Relaxed point defects in AgInS2 (R-3m)

Each is one defect in a periodic cell, named by the atoms that it adds and removes. Nearby atoms may have rearranged, and its site needn't be the most stable one. Unless it was free, the lattice is the bulk crystal's, which may come from another functional.

One In vacancy (Ag16In15S32, net moment 1.9 μB), relaxed in r2SCAN:
63
Lattice="7.5752 -4.3736 -6.4224 0 8.7471 -6.4224 7.5752 4.3736 6.4224" pbc="T T T"
S 7.575 2.191 -11.157
S 5.685 5.465 -11.157
S 9.465 5.465 -11.157
S 7.575 4.374 -8.185
Ag 5.661 -1.058 -6.422
Ag 3.788 2.187 -6.422
Ag 7.575 2.315 -6.366
Ag 1.914 5.432 -6.422
Ag 5.792 5.403 -6.366
Ag 9.358 5.403 -6.366
S 5.484 3.166 -4.85
S 9.666 3.166 -4.85
S 7.575 6.788 -4.85
S 3.775 -0.024 -4.688
S 7.575 0.008 -4.728
S 11.375 -0.024 -4.688
S 1.867 3.282 -4.688
S 13.283 3.282 -4.688
S 3.795 6.556 -4.728
S 11.356 6.556 -4.728
S 5.667 9.863 -4.688
S 9.484 9.863 -4.688
In 3.788 -2.187 -3.211
In 7.575 -2.177 -3.244
In 1.902 1.098 -3.178
In 5.7 1.126 -3.211
In 9.45 1.126 -3.211
In 13.248 1.098 -3.178
In 0 4.374 -3.211
In 3.826 4.374 -3.211
In 11.325 4.374 -3.211
In 1.902 7.649 -3.244
In 5.7 7.621 -3.211
In 9.45 7.621 -3.211
In 13.248 7.649 -3.244
In 7.575 10.924 -3.178
S 5.667 -1.116 -1.734
S 9.484 -1.116 -1.734
S 3.795 2.191 -1.695
S 11.356 2.191 -1.695
S 1.867 5.466 -1.734
S 13.283 5.466 -1.734
S 7.575 8.739 -1.695
S 3.775 8.771 -1.734
S 11.375 8.771 -1.734
S 7.575 1.959 -1.572
S 5.484 5.581 -1.572
S 9.666 5.581 -1.572
Ag 5.792 3.344 -0.057
Ag 9.358 3.344 -0.057
Ag 7.575 6.432 -0.057
Ag 0 0 0
Ag 3.828 0 0
Ag 7.575 0 0
Ag 11.322 0 0
Ag 1.914 3.315 0
Ag 3.788 6.56 0
Ag 5.661 9.805 0
S 7.575 4.374 1.763
In 3.788 2.187 3.211
S 5.685 3.283 4.735
S 9.465 3.283 4.735
S 7.575 6.556 4.735
